Relaxed structures: R-3m RbPrSe2(0001) on P63/mmc WSe2(0001)

4 cells of RbPrSe2(0001) on 7 of WSe2(0001), with [2-1-10] along [5-4-10]; the film is strained by −0.3% and −0.3% in the plane and +0.3% along its normal. The learned potential PET-MAD placed the film on the substrate, for up to three pairs of terminations. DFT then relaxed up to 6 Å on each side of the interface, with the rest of the substrate held and the rest of the film rigid, and the same atoms of each slab alone.

The interface (12 Pr, 12 Rb, 80 Se and 28 W atoms), relaxed in r2SCAN+rVV10:
132
Lattice="-1.6497 8.5719 0 -6.5986 -5.7146 0 0 0 64" pbc="T T F"
Se -6.592 -1.912 7.301
Se -3.293 -1.912 7.301
Se -4.942 0.946 7.301
Se -1.643 0.946 7.301
Se -6.592 3.803 7.301
Se -3.293 3.803 7.301
Se -1.643 6.66 7.301
W -6.595 -3.817 8.965
W -4.945 -0.959 8.965
W -1.646 -0.959 8.965
W -6.595 1.898 8.965
W -3.296 1.898 8.965
W -4.945 4.755 8.965
W -1.646 4.755 8.965
Se -6.595 -1.912 10.625
Se -3.296 -1.912 10.625
Se -4.945 0.945 10.625
Se -1.646 0.945 10.625
Se -6.595 3.803 10.625
Se -3.296 3.803 10.625
Se -1.646 6.66 10.625
Se -6.599 -3.81 13.941
Se -4.949 -0.952 13.941
Se -1.65 -0.952 13.941
Se -6.599 1.905 13.941
Se -3.299 1.905 13.941
Se -4.949 4.762 13.941
Se -1.65 4.762 13.941
W -6.599 -1.905 15.607
W -3.299 -1.905 15.607
W -4.949 0.952 15.607
W -1.65 0.952 15.607
W -6.599 3.81 15.607
W -3.299 3.81 15.607
W -1.65 6.667 15.607
Se -6.599 -3.81 17.273
Se -4.949 -0.952 17.273
Se -1.65 -0.952 17.273
Se -6.599 1.905 17.273
Se -3.299 1.905 17.273
Se -4.949 4.762 17.273
Se -1.65 4.762 17.273
Se -6.599 -1.905 20.483
Se -3.299 -1.905 20.483
Se -4.949 0.952 20.483
Se -1.65 0.952 20.483
Se -6.599 3.81 20.483
Se -3.299 3.81 20.483
Se -1.65 6.667 20.483
W -6.599 -3.81 22.149
W -4.949 -0.952 22.149
W -1.65 -0.952 22.149
W -6.599 1.905 22.149
W -3.299 1.905 22.149
W -4.949 4.762 22.149
W -1.65 4.762 22.149
Se -6.599 -1.905 23.815
Se -3.299 -1.905 23.815
Se -4.949 0.952 23.815
Se -1.65 0.952 23.815
Se -6.599 3.81 23.815
Se -3.299 3.81 23.815
Se -1.65 6.667 23.815
Se -6.616 -3.821 27.073
Se -4.962 -0.957 27.073
Se -1.667 -0.962 27.068
Se -6.615 1.9 27.072
Se -3.321 1.897 27.073
Se -4.964 4.754 27.078
Se -1.665 4.758 27.075
W -6.609 -1.912 28.736
W -3.312 -1.909 28.744
W -4.972 0.945 28.746
W -1.674 0.935 28.738
W -6.615 3.795 28.744
W -3.312 3.798 28.743
W -1.667 6.668 28.743
Se -6.63 -3.821 30.391
Se -4.965 -0.96 30.411
Se -1.667 -0.96 30.418
Se -6.618 1.899 30.419
Se -3.318 1.889 30.407
Se -4.961 4.755 30.405
Se -1.652 4.763 30.397
Rb -5.231 -3.314 33.511
Rb -2.845 3.76 33.503
Se -6.928 -1.44 35.532
Se -3.622 1.413 35.569
Se -7.731 2.861 35.556
Se -4.436 5.702 35.563
Pr -4.439 -0.942 37.15
Pr -1.954 6.208 37.14
Pr -1.149 1.877 37.176
Pr -5.271 3.305 37.191
Se -5.264 -3.328 38.81
Se -1.971 -0.498 38.801
Se -6.096 0.929 38.808
Se -2.78 3.819 38.806
Rb -6.915 -1.437 41.134
Rb -3.615 1.42 41.134
Rb -7.74 2.849 41.134
Rb -4.44 5.706 41.134
Se -4.44 -0.961 43.48
Se -1.141 1.896 43.48
Se -5.265 3.325 43.48
Se -1.966 6.182 43.48
Pr -5.265 -3.342 45.108
Pr -1.966 -0.485 45.108
Pr -6.09 0.944 45.108
Pr -2.791 3.801 45.108
Se -6.915 -1.437 46.736
Se -3.615 1.42 46.736
Se -7.74 2.849 46.736
Se -4.44 5.706 46.736
Rb -4.44 -0.961 49.082
Rb -1.141 1.896 49.082
Rb -5.265 3.325 49.082
Rb -1.966 6.182 49.082
Se -5.265 -3.342 51.428
Se -1.966 -0.485 51.428
Se -6.09 0.944 51.428
Se -2.791 3.801 51.428
Pr -6.907 -1.417 53.062
Pr -3.621 1.399 53.09
Pr -7.745 2.828 53.09
Pr -4.432 5.726 53.062
Se -4.437 -0.955 54.699
Se -1.139 1.901 54.729
Se -5.263 3.33 54.729
Se -1.962 6.188 54.699
Rb -5.254 -3.323 56.758
Rb -2.78 3.82 56.758

The strained slab of R-3m RbPrSe2(0001) alone (12 Pr, 12 Rb and 24 Se atoms), relaxed in r2SCAN+rVV10:
48
Lattice="-1.6497 8.5719 0 -6.5986 -5.7146 0 0 0 38.4" pbc="T T F"
Rb -5.276 -3.378 7.617
Rb -2.801 3.764 7.617
Se -6.918 -1.453 9.601
Se -3.615 1.415 9.637
Se -7.739 2.844 9.636
Se -4.444 5.69 9.6
Pr -4.433 -0.945 11.225
Pr -1.958 6.198 11.224
Pr -1.149 1.868 11.271
Pr -5.273 3.296 11.271
Se -5.258 -3.328 12.876
Se -1.973 -0.511 12.872
Se -6.097 0.918 12.872
Se -2.784 3.815 12.876
Rb -6.916 -1.445 15.216
Rb -3.616 1.413 15.216
Rb -7.74 2.841 15.216
Rb -4.441 5.699 15.216
Se -4.441 -0.968 17.562
Se -1.142 1.889 17.562
Se -5.266 3.317 17.562
Se -1.967 6.175 17.562
Pr -5.266 -3.349 19.19
Pr -1.967 -0.492 19.19
Pr -6.091 0.936 19.19
Pr -2.791 3.794 19.19
Se -6.916 -1.445 20.818
Se -3.616 1.413 20.818
Se -7.74 2.841 20.818
Se -4.441 5.699 20.818
Rb -4.441 -0.968 23.164
Rb -1.142 1.889 23.164
Rb -5.266 3.317 23.164
Rb -1.967 6.175 23.164
Se -5.266 -3.349 25.511
Se -1.967 -0.492 25.511
Se -6.091 0.936 25.511
Se -2.791 3.794 25.511
Pr -6.908 -1.425 27.144
Pr -4.433 5.719 27.144
Pr -3.622 1.392 27.172
Pr -7.746 2.821 27.172
Se -4.438 -0.963 28.781
Se -1.139 1.894 28.811
Se -5.263 3.322 28.811
Se -1.963 6.18 28.781
Rb -5.255 -3.33 30.84
Rb -2.78 3.813 30.84
